Relaxed crystal structures

VO2Cl (Pnma), relaxed in r2SCAN+rVV10:
{"group": "Pnma", "cell": {"a": 17.869, "b": 3.554, "c": 4.169}, "sites": [["V", "4c", 0.0648, 0.25, 0.1134], ["O", "4c", 0.0646, 0.25, 0.4908], ["Cl", "4c", 0.1829, 0.25, 0.0035], ["O", "4c", 0.4554, 0.25, 0.5055]]}

CoO(OH) (Pnma), relaxed in r2SCAN+rVV10:
{"group": "Pnma", "cell": {"a": 8.809, "b": 2.836, "c": 4.93}, "sites": [["Co", "4c", 0.0006, 0.25, 0.2437], ["O", "4c", 0.1084, 0.25, 0.5833], ["O", "4c", 0.8918, 0.25, 0.9177], ["H", "4c", 0.2263, 0.25, 0.584]]}

NaBr2Cl (Pnma), relaxed in r2SCAN+rVV10:
{"group": "Pnma", "cell": {"a": 3.967, "b": 3.903, "c": 29.281}, "sites": [["Na", "4c", 0.2551, 0.25, 0.948], ["Cl", "4c", 0.2405, 0.25, 0.0445], ["Br", "4c", 0.5217, 0.25, 0.137], ["Br", "4c", 0.7824, 0.25, 0.2095]]}

CrO3 (Pnma), relaxed in r2SCAN+rVV10:
{"group": "Pnma", "cell": {"a": 14.213, "b": 3.095, "c": 4.612}, "sites": [["Cr", "4c", 0.1184, 0.25, 0.139], ["O", "4c", 0.0916, 0.25, 0.4683], ["O", "4c", 0.2281, 0.25, 0.1242], ["O", "4c", 0.4192, 0.25, 0.4949]]}

TiOBrF (Cmcm), relaxed in r2SCAN+rVV10:
{"group": "Cmcm", "cell": {"a": 3.896, "b": 19.887, "c": 3.724}, "sites": [["Ti", "4c", 0, 0.0619, 0.25], ["O", "4c", 0, 0.9574, 0.25], ["Br", "4c", 0, 0.1802, 0.25], ["F", "4c", 0, 0.5575, 0.25]]}
